Relaxed structures: Cr(110) on CaZrO3(001) (orthorhombic perovskite structure)

The metal film is strained to fit the substrate, and the learned potential PET-MAD placed it. DFT then relaxed the substrate's upper half and the film's two nearest planes, with the rest of the film rigid.

The substrate's slab alone (8 Ca, 24 O and 8 Zr atoms), relaxed in r2SCAN+rVV10:
40
Lattice="5.7553 0 0 0 7.9908 0 0 0 28.8645" pbc="T T F"
O 4.909 0.064 5.5
O 4.909 3.932 5.5
O 2.657 5.993 5.687
Ca 0.3 5.993 6.01
Ca 0.242 1.998 6.229
O 2.628 1.997 6.313
Zr 3.162 4.067 6.335
Zr 3.163 7.918 6.335
O 1.221 4.354 7.431
O 1.222 7.632 7.431
O 3.927 4.357 8.133
O 3.927 7.628 8.133
O 5.479 1.998 8.465
Zr 0.063 0.003 9.065
Zr 0.062 3.992 9.065
Ca 2.573 5.993 9.083
Ca 3.201 1.997 9.221
O 0.223 5.993 9.666
O 1.729 0.461 10.206
O 1.729 3.535 10.206
O 4.596 0.497 10.777
O 4.596 3.498 10.778
O 3.117 5.992 11.327
Ca 0.312 1.998 11.812
Zr 2.946 0.007 11.923
Zr 2.945 3.987 11.924
Ca 5.449 5.992 11.922
O 2.606 1.997 12.542
O 1.052 4.359 12.853
O 1.054 7.625 12.855
O 4.111 4.356 13.56
O 4.113 7.625 13.556
O 5.534 1.996 14.626
Zr 0.301 7.916 14.649
Zr 0.298 4.067 14.654
Ca 3.137 1.997 14.764
Ca 3.197 5.991 14.985
O 5.552 5.993 15.301
O 2.042 0.066 15.495
O 2.04 3.927 15.496

The substrate's slab alone (8 Ca, 24 O and 8 Zr atoms), relaxed in r2SCAN+rVV10:
40
Lattice="5.7553 0 0 0 7.9908 0 0 0 28.8645" pbc="T T F"
O 4.909 0.064 5.5
O 4.909 3.932 5.5
O 2.657 5.993 5.687
Ca 0.3 5.993 6.01
Ca 0.242 1.998 6.229
O 2.628 1.997 6.313
Zr 3.162 4.067 6.335
Zr 3.163 7.918 6.335
O 1.221 4.354 7.431
O 1.222 7.632 7.431
O 3.927 4.357 8.133
O 3.927 7.628 8.133
O 5.479 1.998 8.465
Zr 0.063 0.003 9.065
Zr 0.062 3.992 9.065
Ca 2.573 5.993 9.083
Ca 3.201 1.997 9.221
O 0.223 5.993 9.666
O 1.729 0.461 10.206
O 1.729 3.535 10.206
O 4.596 0.498 10.775
O 4.596 3.496 10.774
O 3.119 5.993 11.332
Ca 0.329 1.998 11.775
Zr 2.949 0.008 11.929
Zr 2.949 3.987 11.929
Ca 5.46 5.993 11.925
O 2.605 1.998 12.541
O 1.059 4.358 12.864
O 1.059 7.627 12.864
O 4.114 4.352 13.559
O 4.114 7.634 13.559
O 5.518 1.998 14.689
Zr 0.298 4.066 14.661
Zr 0.298 7.919 14.661
Ca 3.133 1.997 14.77
Ca 3.19 5.993 14.979
O 5.546 5.993 15.306
O 2.046 0.061 15.495
O 2.046 3.934 15.495

The strained film alone (32 Cr atoms), relaxed in r2SCAN+rVV10:
32
Lattice="5.7553 0 0 0 7.9908 0 0 0 28.8645" pbc="T T F"
Cr 1.69 1.479 17.408
Cr 4.568 1.479 17.408
Cr 0.252 3.477 17.408
Cr 3.129 3.477 17.408
Cr 1.69 5.474 17.408
Cr 4.568 5.474 17.408
Cr 0.252 7.472 17.408
Cr 3.129 7.472 17.408
Cr 0.251 1.479 19.522
Cr 3.129 1.479 19.522
Cr 1.69 3.477 19.522
Cr 4.568 3.477 19.522
Cr 0.251 5.474 19.522
Cr 3.129 5.474 19.522
Cr 1.69 7.472 19.522
Cr 4.568 7.472 19.522
Cr 1.69 1.479 21.637
Cr 4.567 1.479 21.637
Cr 0.251 3.477 21.637
Cr 3.129 3.477 21.637
Cr 1.69 5.474 21.637
Cr 4.567 5.474 21.637
Cr 0.251 7.472 21.637
Cr 3.129 7.472 21.637
Cr 0.251 1.479 23.72
Cr 3.129 1.479 23.72
Cr 1.69 3.477 23.719
Cr 4.567 3.477 23.719
Cr 0.251 5.474 23.72
Cr 3.129 5.474 23.72
Cr 1.69 7.472 23.719
Cr 4.567 7.472 23.719
